Relaxed point defects in TaMoS2Se2Rb (Pmm2)

Each is one defect in a periodic cell, named by the atoms that it adds and removes. Nearby atoms may have rearranged, and its site needn't be the most stable one. Unless it was free, the lattice is the bulk crystal's, which may come from another functional.

One Se vacancy (Mo12Rb12S24Se23Ta12), relaxed in r2SCAN+rVV10:
83
Lattice="6.691 -8.6152 0 -6.691 -8.6152 0 0 -17.2305 -17.4283" pbc="T T T"
Ta -3.357 -25.851 -17.401
Ta -0.003 -25.854 -17.386
Ta 3.353 -25.856 -17.411
Ta 0.018 -17.226 -17.369
Rb -0.024 -30.169 -17.104
Rb 0.003 -21.554 -17.084
S -3.361 -27.414 -15.541
S 0 -27.385 -15.478
S 3.361 -27.382 -15.523
S -3.387 -24.363 -15.467
S -0.021 -24.34 -15.472
S 3.37 -24.342 -15.524
S 0.022 -18.788 -15.486
S 0.065 -15.724 -15.405
Mo -1.708 -25.877 -14.594
Mo 1.679 -25.852 -14.602
Mo -1.632 -17.25 -14.592
Mo 1.684 -17.318 -14.532
Rb 3.419 -21.583 -13.959
Rb -3.531 -21.597 -13.939
Se -1.776 -24.198 -12.659
Se 1.671 -24.175 -12.658
Se 1.67 -19.03 -12.662
Se -1.681 -27.528 -12.627
Se 1.666 -27.485 -12.635
Se -1.666 -18.924 -12.647
Se -1.553 -15.588 -12.649
Ta 3.25 -17.288 -11.676
Ta -0.023 -25.824 -11.594
Ta 0.083 -17.311 -11.644
Ta -3.32 -17.214 -11.623
Rb -0.046 -21.575 -11.336
Rb 0.086 -12.93 -11.277
S 3.366 -18.763 -9.769
S 0.042 -15.739 -9.771
S 3.285 -15.714 -9.827
S -0.011 -24.296 -9.692
S -0.018 -18.785 -9.712
S -3.349 -18.736 -9.745
S -3.33 -15.687 -9.747
S -0.005 -10.116 -9.693
Mo 1.676 -17.255 -8.851
Mo -5.015 -17.207 -8.816
Mo -1.668 -17.225 -8.827
Mo 5.001 -17.21 -8.83
Rb -3.366 -12.911 -8.168
Rb 3.373 -12.927 -8.187
Se -1.668 -18.877 -6.857
Se 1.668 -18.885 -6.853
Se -1.657 -15.555 -6.867
Se 1.667 -15.573 -6.886
Se 5.013 -15.553 -6.859
Se -1.669 -10.256 -6.863
Se 1.671 -10.255 -6.857
Se -5.022 -15.552 -6.849
Ta -3.34 -17.213 -5.812
Ta 0.002 -17.218 -5.788
Ta 3.343 -17.218 -5.814
Ta -0.003 -8.597 -5.786
Rb -0.009 -21.527 -5.484
Rb 0.013 -12.912 -5.499
S 0.002 -18.744 -3.878
S -3.342 -15.696 -3.921
S 0.002 -15.691 -3.876
S 3.344 -15.694 -3.926
S -3.346 -10.127 -3.928
S -0.002 -10.129 -3.88
S 3.35 -10.127 -3.929
S 0 -7.077 -3.869
Mo -1.671 -17.22 -2.992
Mo 1.677 -17.219 -2.995
Mo -1.678 -8.605 -2.993
Mo 1.677 -8.609 -2.994
Rb -3.353 -12.919 -2.349
Rb 3.359 -12.915 -2.346
Se -1.662 -15.571 -1.012
Se 1.674 -15.562 -1.018
Se -5.025 -10.269 -1.035
Se -1.675 -10.273 -1.033
Se 1.67 -10.278 -1.032
Se 5.038 -10.269 -1.028
Se -1.675 -6.957 -1.011
Se 1.672 -6.962 -1.018
